Relaxed structures: amorphous As5Te49Se46

A learned potential made each cell by melting and quenching, and DFT then relaxed it at 0 K.

A cell of the glass, with its volume free (As4Se45Te48), relaxed in r2SCAN+rVV10:
97
Lattice="14.7652 0 0 0 14.7652 0 0 0 14.7652" pbc="T T T"
Te 4.09 6.185 0.123
Se 0.619 12.816 0.135
Se 5.806 2.362 0.271
Se 2.162 2.949 0.899
Te 14.624 1.805 1.12
Te 11.688 11.983 1.078
Te 8.173 14.293 1.122
Te 9.059 11.336 1.391
Te 8.838 4.489 1.456
Te 0.491 6.589 1.454
Se 9.48 8.547 1.491
Te 3.682 13.146 1.594
Se 11.561 1.214 1.674
Te 11.964 8.334 2.041
As 5.003 3.105 2.429
Te 11.353 3.885 2.362
Se 4.939 5.581 2.401
Te 0.586 10.154 2.544
Se 6.027 13.075 2.602
Se 2.099 8.138 2.881
Se 0.23 0.009 3.001
Se 0.275 4.561 3.3
Te 7.453 2.928 3.393
Se 11.933 12.521 3.698
Se 11.912 6.584 3.841
Te 3.914 0.403 4.151
Te 6.446 10.355 4.163
Te 1.409 1.43 4.768
Se 10.95 10.738 4.824
Te 3.21 12.537 4.816
Te 9.313 7.323 4.969
Te 0.25 11.097 5.118
Se 0.177 5.94 5.187
Se 3.702 3.738 5.34
Te 10.141 0.002 5.378
Se 13.157 2.586 5.445
Se 7.422 12.396 5.428
Se 9.428 3.781 5.809
Te 6.9 8.463 6.108
Te 12.908 9.514 6.1
Te 12.688 0.29 6.391
Se 4.099 6.965 6.408
As 5.587 2.871 6.553
Te 11.754 4.472 6.74
Te 2.039 5.44 6.943
Se 9.008 1.724 6.953
Te 3.248 9.256 7.159
As 8.466 11.2 7.27
Se 4.614 0.8 7.459
Te 10.344 7.266 7.527
Se 3.101 12.55 7.457
Te 7.73 5.609 8.043
Se 0.693 7.585 7.952
Se 0.806 12.393 8.038
Te 9.437 13.53 8.299
Se 5.597 4.039 8.66
Se 6.607 10.912 8.725
Se 13.524 6.37 8.753
Te 12.386 11.311 8.864
Te 0.29 14.541 9.318
Se 4.042 9.509 9.633
Te 3.813 1.504 9.748
Se 14.219 9.838 9.925
Se 14.272 4.52 9.952
Te 6.282 13.272 9.954
Se 10.459 3.966 10.126
Se 3.504 5.966 10.172
Te 11.498 1.615 10.284
Te 6.925 6.981 10.323
Se 8.982 8.487 10.568
Se 8.698 13.129 10.781
Te 2.631 8.137 11.243
Se 13.02 8.286 11.249
Te 12.366 12.96 11.24
Se 5.796 1.155 11.305
Se 1.658 13.959 11.38
Se 4.972 12.082 11.945
Te 0.619 2.229 11.965
Se 3.599 4.202 11.97
Te 6.2 4.241 12.022
Se 12.882 1.622 12.43
Te 0.271 5.077 12.401
Te 9.452 4.086 12.48
Te 0.334 11.927 12.624
Se 10.935 11.564 12.743
Te 9.07 8.586 13.158
As 7.056 11.546 13.168
Te 10.793 6.293 13.484
Se 6.265 6.403 13.634
Te 13.157 9.474 13.565
Te 3.574 1.812 13.803
Se 6.655 13.835 13.893
Se 0.723 8.65 14.165
Te 10.316 0.789 14.318
Te 13.16 4.623 14.564
Te 3.555 10.909 14.57
Se 5.934 10.064 14.738

A cell of the glass, with its volume free (As6Se46Te49), relaxed in r2SCAN+rVV10:
101
Lattice="14.9108 0 0 0 14.9108 0 0 0 14.9108" pbc="T T T"
Te 1.757 0.523 0.049
Te 8.876 10.91 0.051
Se 5.535 9.286 0.378
Te 5.329 14.795 0.352
Se 8.908 1.459 1.02
Te 2.046 8.111 1.604
Te 8.383 13.991 1.581
Se 12.182 3.874 1.7
Se 14.556 3.993 1.793
Te 13.234 10.27 2.059
Te 11.521 1.082 2.195
Te 6.481 3.422 2.295
Te 11.016 8.409 2.332
Te 0.807 12.425 2.423
Se 10.767 13.412 2.404
Te 2.833 5.27 2.801
Se 3.158 11.376 2.775
Te 6.563 6.267 3.02
Se 13.915 0.452 3.278
As 3.966 13.61 3.382
Te 7.816 9.72 3.458
Se 3.101 2.773 3.812
Se 9.004 5.972 3.858
Te 14.619 7.874 3.919
Se 5.269 9.774 3.909
Te 14.842 2.747 4.017
Te 12.039 5.666 4.165
Se 5.425 2.679 4.446
Te 8.679 3.365 4.88
Se 5.841 13.276 4.892
Se 2.187 14.233 4.903
Te 1.269 5.916 5.129
Se 0.632 9.956 5.171
Se 12.262 11.78 5.188
Se 5.333 6.257 5.318
Te 9.778 12.448 5.375
Se 12.574 3.504 5.531
Te 8.909 8.611 5.697
As 5.562 11.089 5.913
Se 9.582 1.051 6.096
As 2.543 8.946 6.225
Se 12.492 7.092 6.311
Se 3.275 11.264 6.633
Te 3.673 0.259 6.831
Te 13.564 0.697 6.866
Se 2.516 2.479 7.147
Te 10.306 3.755 7.125
Se 6.931 6.225 7.066
Se 9.112 10.834 7.185
Se 3.405 5.559 7.624
Se 10.667 6.347 7.669
Te 12.618 11.718 7.752
Te 14.816 13.388 7.93
Te 8.284 14.827 8
Se 1.123 8.547 8.128
Te 5.61 4.41 8.362
Se 12.905 2.014 8.979
Se 5.794 9.03 8.995
Te 14.667 3.903 9.223
Se 1.77 2.423 9.453
Se 4.833 1.158 9.7
Te 2.362 6.87 9.669
As 4.284 10.753 9.695
Te 7.608 1.994 9.75
Se 11.914 8.573 9.775
Se 5.992 12.521 10.009
Te 10.914 13.985 10.107
Se 2.509 13.659 10.342
Se 12.97 10.508 10.602
Te 10.108 3.377 10.669
Te 8.809 6.345 10.785
Se 9.072 10.353 10.976
Te 12.965 6.743 11.325
Te 7.122 8.654 11.292
As 4.702 14.162 11.301
Te 13.435 13.722 11.542
Te 1.533 11.632 11.623
As 6.847 4.914 11.833
Te 0.427 8.088 11.764
Se 5.128 6.464 11.889
Se 3.688 10.228 12.008
Se 9.503 14.542 12.121
Te 4.132 2.603 12.186
Se 14.322 2.579 12.612
Te 7.497 11.795 12.632
Te 10.317 1.982 13.043
Te 12.09 10.391 13.122
Te 1.892 5.543 13.186
Te 6.406 1.629 13.38
Se 14.349 4.76 13.534
Se 12.449 12.875 13.706
Se 5.048 12.623 13.997
Se 7.333 5.269 14.298
Se 14.216 1.229 14.517
Te 7.91 8.291 14.638
Te 14.479 9.222 14.607
Te 11.134 7.238 14.66
Te 3.083 3.596 14.791
Te 9.807 4.782 14.801
Se 3.953 7.577 14.811
Se 1.219 12.912 14.866

A cell of the glass, with its volume free (As4Se45Te48), relaxed in r2SCAN+rVV10:
97
Lattice="14.8779 0 0 0 14.8779 0 0 0 14.8779" pbc="T T T"
Te 13.798 0.307 0.189
Se 3.804 5.496 0.298
Se 11.003 7.662 0.284
Te 4.044 9.942 0.365
Se 13.3 5.237 0.491
Te 0.668 2.354 0.831
Te 3.948 14.775 1.075
Te 5.419 7.126 1.386
Te 0.863 10.736 1.444
Se 7.484 2.218 1.486
Te 11.542 3.703 1.508
Se 6.074 10.992 1.621
Te 13.001 10.972 1.989
As 2.218 5.024 2.064
As 10.26 14.512 2.12
Se 1.254 7.251 2.179
Se 2.155 1.183 2.531
Te 7.602 5.576 2.566
Te 5.979 0.444 2.838
Te 13.784 6.596 2.922
Se 9.259 1.737 2.951
Te 8.326 12.974 3.1
Te 8.596 8.045 3.442
Se 10.017 10.988 3.412
Te 13.719 3.327 3.806
Te 6.303 9.562 3.775
Se 13.352 0.711 3.887
Se 3.774 4.871 3.872
Te 0.687 13.106 4.22
Se 0.86 10.564 4.627
Se 4.124 12.077 5.089
Se 7.189 3.461 5.241
Te 11.679 11.745 5.246
Se 11.721 4.3 5.345
Se 13.531 7.832 5.406
Te 1.955 5.352 5.653
Se 3.3 8.408 5.781
Te 0.736 2.915 5.981
Te 10.393 0.838 6.102
Te 4.022 1.289 6.142
Se 12.922 0.518 6.208
Te 6.373 11.935 6.215
As 2.594 10.625 6.384
Te 6.73 1.288 6.64
Te 6.252 5.29 6.69
Te 9.897 13.034 6.886
Te 0.886 13.66 6.951
Se 9.392 9.736 7.21
Te 14.329 6.621 7.465
Te 12.491 4.442 7.702
Se 8.427 5.985 7.944
Te 11.668 8.749 7.978
Se 13.976 12.127 7.978
Se 3.845 7.798 8.068
Te 3.16 2.806 8.299
Se 5.668 13.184 8.498
Te 7.83 8.316 8.709
Te 4.535 10.175 8.743
Te 12.31 13.739 9.099
Te 8.189 2.863 9.291
Se 9.427 0.662 9.359
Te 0.628 9.341 9.398
Se 0.293 1.3 9.452
Te 7.55 12.219 10.02
Se 2.426 10.979 10.134
Te 4.713 1.593 10.415
Se 5.46 7.028 10.533
Se 11.265 8.407 10.458
Te 1.552 7.105 10.727
Se 9.792 4.227 10.843
Se 4.942 4.459 10.772
Se 13.877 14.737 10.873
Se 0.817 2.916 11.123
Se 8.313 14.351 11.17
Te 12.807 5.516 11.281
Se 12.34 10.184 11.601
Te 10.499 11.935 11.926
Se 2.982 0.449 11.978
Se 13.613 3.242 12.158
Te 4.025 13.009 12.2
Se 8.23 8.286 12.291
Te 0.092 12.218 12.433
Se 14.575 6.939 12.461
Te 10.239 2.539 12.703
As 5.922 7.694 12.77
Se 4.801 9.916 12.804
Te 6.49 4.346 12.876
Se 6.488 1.2 12.996
Se 0.786 10.109 13.837
Te 6.225 13.662 13.844
Se 0.983 13.942 14.062
Se 5.105 2.734 14.307
Te 9.548 11.805 14.556
Te 9.248 4.248 14.721
Se 9.769 14.628 14.7
Te 8.696 8.876 14.765
Se 12.521 9.369 14.852

A cell of the glass, with its volume free (As6Se46Te49), relaxed in r2SCAN+rVV10:
101
Lattice="14.9711 0 0 0 14.9711 0 0 0 14.9711" pbc="T T T"
Te 8.968 6.715 0.016
Te 5.288 7.243 0.054
Te 7.011 11.808 0.067
Se 8.134 4.238 0.282
Te 10.778 9.507 0.254
Se 0.016 1.275 0.433
Te 14.705 10.85 0.453
Se 3.754 11.691 0.567
Se 2.368 4.456 1.124
As 14.89 4.576 1.161
Te 5.806 4.149 1.475
Te 1.527 12.706 1.511
As 5.701 0.424 1.627
Te 9.58 1.404 1.79
Te 8.609 10.354 1.832
Se 12.628 13.368 1.948
Se 14.558 6.724 2.292
Te 9.475 13.782 2.292
As 9.791 6.413 2.52
Se 3.551 14.83 2.504
Se 14.179 9.904 2.718
Se 11.159 8.314 2.79
Se 6.776 13.585 2.79
Te 0.511 1.238 2.971
Te 12.655 1.319 2.993
Se 6.286 2.238 3.12
Se 11.94 3.844 3.46
Te 2.932 5.081 3.571
Se 4.459 7.95 3.785
Te 5.576 10.284 3.791
Te 12.839 11.856 3.903
Se 8.261 7.591 4.05
Te 9.633 3.315 4.432
Te 0.283 5.542 4.394
Te 6.221 6.272 4.787
Se 3.208 2.132 5.045
Te 1.845 10.852 5.079
Se 0.133 12.708 5.329
Te 3.523 14.492 5.339
Se 9.117 12.355 5.517
Te 8.084 14.648 5.812
Te 12.362 14.945 5.796
Se 13.768 8.724 5.859
Te 11.412 6.413 6.211
Te 5.289 11.484 6.23
Se 0.41 2.628 6.558
Se 6.574 2.911 6.637
Se 9.921 4.386 6.806
Se 3.346 5.097 6.905
Se 9.839 8.416 6.858
Se 12.522 10.409 6.935
Te 12.858 2.499 7.031
As 4.165 2.77 7.118
Te 1.274 9.206 7.25
Se 6.18 7.719 7.317
Te 7.813 11.066 7.388
Te 9.73 0.637 7.825
Se 2.737 13.994 7.868
Se 11.935 13.542 8.148
Te 13.866 5.501 8.193
Te 14.146 12.028 8.297
Se 4.794 6.087 8.47
As 1.315 2.388 8.804
Te 5.111 14.399 8.814
Te 10.741 9.448 9.043
Se 3.227 10.19 8.96
Te 6.93 3.045 9.164
Te 8.264 5.834 9.519
Te 14.428 0.671 9.558
Te 6.007 9.32 9.553
Se 8.024 0.781 9.763
Se 0.653 4.457 9.869
Se 12.256 6.15 10.035
Te 11.499 3.683 10.457
Te 8.587 8.384 10.649
Se 12.959 11.534 10.604
Te 1.519 14.106 10.708
Te 0.188 8.213 10.771
Se 2.676 8.684 10.756
Te 5.646 12.847 10.983
Se 3.603 2.466 11.542
Te 3.633 5.067 11.46
Te 9.169 4.489 11.768
Se 14.387 10.314 12.019
Te 12.374 1.691 12.481
Te 5.921 6.185 12.472
Te 6.279 1.602 12.921
Se 9.985 10.745 12.92
Se 7.64 10.319 13.045
Se 0.874 13.609 13.111
Se 5.101 14.336 13.088
Se 1.847 2.362 13.184
Te 9.557 13.756 13.518
Se 3.127 10.378 13.714
Se 8.75 1.221 13.862
Se 14.739 5.314 13.863
Se 12.015 14.378 13.862
Te 12.207 5.619 14.153
As 2.04 0.294 14.478
Se 11.458 3.208 14.474
Te 2.697 8.029 14.699

A cell of the glass, with its volume free (As4Se46Te49), relaxed in r2SCAN+rVV10:
99
Lattice="14.8002 0 0 0 14.8002 0 0 0 14.8002" pbc="T T T"
Te 10.2 6.094 0.335
Se 6.636 14.409 0.385
Te 6.53 4.319 0.476
Te 12.436 12.701 0.598
Te 12.892 6.528 0.7
Se 7.163 8.735 0.729
Se 0.76 2.447 0.769
Te 12.682 9.968 0.863
Se 9.787 1.784 1.271
Te 11.907 3.177 1.424
Se 5.673 12.463 1.368
Se 8.944 9.963 1.617
Se 4.554 3.274 1.78
Se 2.049 10.772 1.907
Te 10.185 13.033 2.151
Te 0.953 7.502 2.359
Te 6.711 6.816 2.732
Se 4.143 7.366 2.751
Te 8.234 3.042 2.935
Se 0.541 5.018 2.897
Se 14.625 13.764 2.924
Te 3.509 14.24 3.082
Se 13.297 1.985 3.207
Te 9.834 5.73 3.239
Te 5.243 1.506 3.595
Te 0.122 11.303 3.622
Se 11.001 8.138 4.004
Te 7.957 10.446 4.056
Se 7.557 12.927 4.168
Se 11.338 14.136 4.183
Te 4.217 9.429 4.263
Se 2.195 4.416 4.446
Se 6.308 4.78 4.625
Te 1.289 0.263 4.667
Se 0.403 8.366 4.667
Se 9.11 1.691 5.117
Se 10.293 10.555 5.224
Te 12.705 3.281 5.345
Te 12.823 7.265 5.559
Te 9.827 13.111 6.002
Te 8.479 5.512 6.051
Te 5.669 8.343 6.426
Se 5.482 14.665 6.597
Te 13.616 11.312 6.651
Te 0.984 4.519 6.766
Se 11.883 1.417 6.882
Te 3.605 1.653 6.9
Te 4.521 5.916 6.856
Te 3.941 11.827 6.875
Te 7.949 2.735 7.151
Se 2.354 9.83 7.325
Te 0.736 13.37 7.27
Te 11.148 5.479 7.373
Se 7.68 11.147 7.404
Se 11.707 12.506 7.834
Se 2.192 6.518 7.913
Se 7.217 0.311 8.147
Te 14.165 1.209 8.161
Se 8.659 9.184 8.428
Se 2.334 0.553 8.792
As 5.787 11.886 8.804
Se 13.895 3.71 9.162
Te 11.923 8.936 9.391
Te 10.146 6.771 9.658
Te 1.741 10.057 9.777
Se 0.789 12.443 9.91
Se 7.964 4.283 10.092
Se 5.401 9.878 10.056
Te 10.164 0.586 10.336
Te 14.19 7.531 10.35
Se 5.115 2.292 10.428
As 7.769 9.92 10.616
Se 3.938 4.19 11.025
Te 6.039 6.11 11
Te 0.634 3.099 11.128
Te 12.974 11.746 11.149
Te 7.653 14.329 11.271
Se 4.911 13.517 11.428
Se 12.567 5.808 11.543
As 3.648 0.681 11.586
Se 13.022 14.292 11.597
Se 7.92 7.931 11.921
Se 10.668 2.435 12.014
As 8.8 3.925 12.347
Se 10.599 11.452 12.326
Se 0.382 8.938 12.718
Te 0.535 14.556 12.772
Te 4.607 7.734 13.082
Se 3.057 12.114 13.187
Se 7.067 2.555 13.342
Te 13.966 4.613 13.266
Te 1.98 7.033 13.433
Te 10.836 9.285 13.592
Te 2.455 3.293 13.748
Te 8.571 13.441 13.822
Se 4.04 1.309 13.922
Te 4.993 10.778 14.313
Te 0.929 11.146 14.411
Se 13.96 1.12 14.455

A cell of the glass, with its volume free (As6Se46Te49), relaxed in r2SCAN+rVV10:
101
Lattice="14.9825 0 0 0 14.9825 0 0 0 14.9825" pbc="T T T"
Te 3.973 3.483 0.118
Te 10.576 10.233 0.25
Te 6.859 14.912 0.487
Se 3.828 12.795 0.837
Te 3.498 0.51 1.079
Te 12.101 4.888 1.396
As 7.355 12.413 1.422
Se 1.05 0.998 1.739
Te 1.796 7.222 1.723
Te 8.331 8.874 1.72
Te 11.005 13.268 2.344
Te 13.226 8.549 2.524
Se 3.32 9.102 2.468
Se 12.682 2.715 2.601
Te 9.239 4.479 2.623
Te 3.113 4.926 2.564
Te 14.543 11.107 2.577
Se 5.209 12.269 2.641
Te 10.143 1.715 2.651
Te 6.541 3.4 2.67
Se 6.959 6.688 2.89
Se 7.368 0.959 3.057
Se 8.625 12.889 3.481
Te 14.93 7.116 4.057
Te 9.371 9.72 4.107
Te 1.708 10.569 4.162
Te 2.523 1.917 4.258
Se 10.494 7.425 4.507
Te 12.274 4.271 5.233
Se 6.83 7.075 5.202
Se 0.139 2.68 5.324
Te 11.926 13.858 5.373
Te 3.175 14.559 5.498
Te 14.901 14.143 5.564
Te 5.217 10.702 5.799
Se 11.903 11.353 5.765
Se 6.335 13.025 5.923
Te 5.064 4.509 6.006
Te 8.639 2.341 6.107
As 9.035 6.441 6.196
Se 11.207 2.215 6.262
Se 0.488 11.838 6.374
Se 3.347 6.329 6.609
Te 13.065 7.697 6.68
Te 8.684 12.743 6.917
Te 5.099 0.829 7.203
Se 0.204 2.653 7.635
Se 3.749 2.917 7.609
Se 12.081 5.531 7.561
Se 8.963 8.395 7.644
Se 12.879 11.121 7.925
Se 0.275 7.566 8.04
Te 3.705 10.299 8.025
Te 13.967 0.439 8.34
Se 7.671 2.923 8.422
Se 6.806 5.153 8.356
Se 8.354 14.274 8.964
Te 3.538 6.661 9.113
Se 5.172 8.618 9.324
Se 1.964 13.528 9.286
Se 11.069 2.619 9.568
Te 10.949 11.128 9.625
Te 9.768 7.341 9.824
Se 2.879 0.598 9.856
Te 0.165 9.381 9.858
Te 6.258 13.07 9.866
Se 7.527 6.28 10.407
Se 0.995 5.068 10.552
Te 13.34 1.944 10.681
Se 7.248 10.959 10.717
Te 11.674 13.603 10.689
Te 3.174 11.857 10.929
As 9.659 3.276 11.326
Te 12.956 8.846 11.439
Te 14.293 13.057 11.36
Se 1.351 1.359 11.594
As 2.44 3.544 11.712
Te 6.546 3.208 11.944
Te 13.792 4.88 11.939
Se 8.551 1.191 12.008
Se 4.867 5.394 12.4
Se 4.799 1.703 12.98
As 6.349 7.167 13
Se 9.879 9.193 13.003
Se 2.278 13.161 12.951
Se 6.242 13.687 13.059
Se 13.881 7.156 13.189
Te 7.063 11.328 13.411
Te 11.221 3.57 13.51
Te 10.346 6.479 13.582
Te 4.192 10.213 13.729
Se 13.615 12.023 13.685
Se 1.407 9.629 13.904
Se 1.669 3.944 13.97
Se 14.865 0.861 14.563
Te 9.329 1.494 14.643
As 1.027 11.801 14.647
Te 7.888 5.764 14.688
Se 5.033 8.085 14.844
Se 10.054 12.739 14.844
Te 12.882 14.334 14.793
